Relaxed structures: GaSb/In0.6875Al0.3125As0.75Sb0.25 on In0.75Al0.25As(001)

Each layer is strained to the substrate's lattice, and an alloy is one quasirandom cell.

A superlattice of the two layers (Al6As18Ga24In18Sb30), relaxed in r2SCAN:
96
Lattice="8.4584 0 0 0 8.4584 0 0 0 37.1298" pbc="T T T"
Ga 0.035 4.229 0.808
Ga 4.188 4.243 0.808
Ga 0.03 8.448 0.806
Ga 4.197 8.434 0.785
Sb 6.341 4.232 2.316
Sb 6.338 8.447 2.314
Sb 2.112 4.236 2.392
Sb 2.119 8.443 2.377
Ga 2.117 2.107 3.907
Ga 6.341 2.111 3.863
Ga 2.112 6.344 3.93
Ga 6.344 6.34 3.878
Sb 4.24 2.112 5.438
Sb 8.448 2.111 5.435
Sb 4.241 6.342 5.447
Sb 8.445 6.344 5.453
Ga 4.237 0.001 6.989
Ga 8.453 0.003 6.994
Ga 4.236 4.225 6.988
Ga 8.454 4.223 6.994
Sb 2.119 0.002 8.535
Sb 6.342 0.002 8.542
Sb 2.121 4.227 8.538
Sb 6.341 4.227 8.543
Ga 2.124 2.113 10.092
Ga 6.339 2.114 10.087
Ga 2.123 6.346 10.09
Ga 6.341 6.345 10.085
Sb 8.455 2.116 11.624
Sb 8.455 6.344 11.625
Sb 4.238 6.353 11.648
Sb 4.238 2.109 11.653
Ga 4.247 0.001 13.221
Ga 8.45 0.003 13.168
Ga 4.245 4.233 13.192
Ga 8.449 4.229 13.17
Sb 2.094 0.004 14.717
Sb 2.107 4.228 14.702
Sb 6.376 0.003 14.771
Sb 6.359 4.229 14.753
Ga 2.088 6.34 16.244
Ga 2.091 2.122 16.255
Ga 6.379 2.123 16.328
Ga 6.383 6.338 16.323
Sb 4.202 2.108 17.779
Sb 4.2 6.353 17.76
Sb 0.042 2.179 17.888
Sb 0.047 6.285 17.876
Al 0.125 4.24 19.533
In 4.153 4.24 19.524
In 4.129 8.451 19.549
In 0.092 8.456 19.608
As 2.038 4.241 21.057
Sb 6.447 4.258 21.063
Sb 6.311 8.434 21.224
As 2.138 8.45 21.235
In 2.109 2.178 22.693
In 2.122 6.281 22.729
In 6.329 2.173 22.858
In 6.322 6.287 22.941
As 0.032 2.151 24.295
As 4.181 2.264 24.331
As 4.161 6.212 24.428
As 0.056 6.316 24.353
In 0.078 0.028 25.804
In 4.162 0.051 25.766
Al 4.209 4.189 25.862
In 8.455 4.21 25.908
As 2.225 4.114 27.299
As 2.128 0.136 27.395
As 6.215 4.198 27.362
Sb 6.339 0.011 27.481
In 2.187 6.328 28.711
Al 2.13 2.161 28.791
Al 6.227 6.193 28.825
Al 6.333 2.25 28.902
As 4.19 2.144 30.167
As 0.05 2.255 30.2
Sb 8.398 6.223 30.319
As 4.271 6.317 30.269
In 4.178 0.031 31.737
In 0.061 0.128 31.777
Al 0.123 4.094 31.844
In 4.14 4.198 31.801
As 2.129 0.014 33.37
Sb 6.334 0.038 33.449
As 2.037 4.191 33.359
Sb 6.433 4.17 33.36
In 2.084 6.334 34.908
In 2.115 2.103 34.961
In 6.361 6.305 35.101
In 6.328 2.137 35.202
As 0.057 2.108 36.622
As 4.157 2.12 36.632
As 0.048 6.338 36.596
As 4.173 6.324 36.55
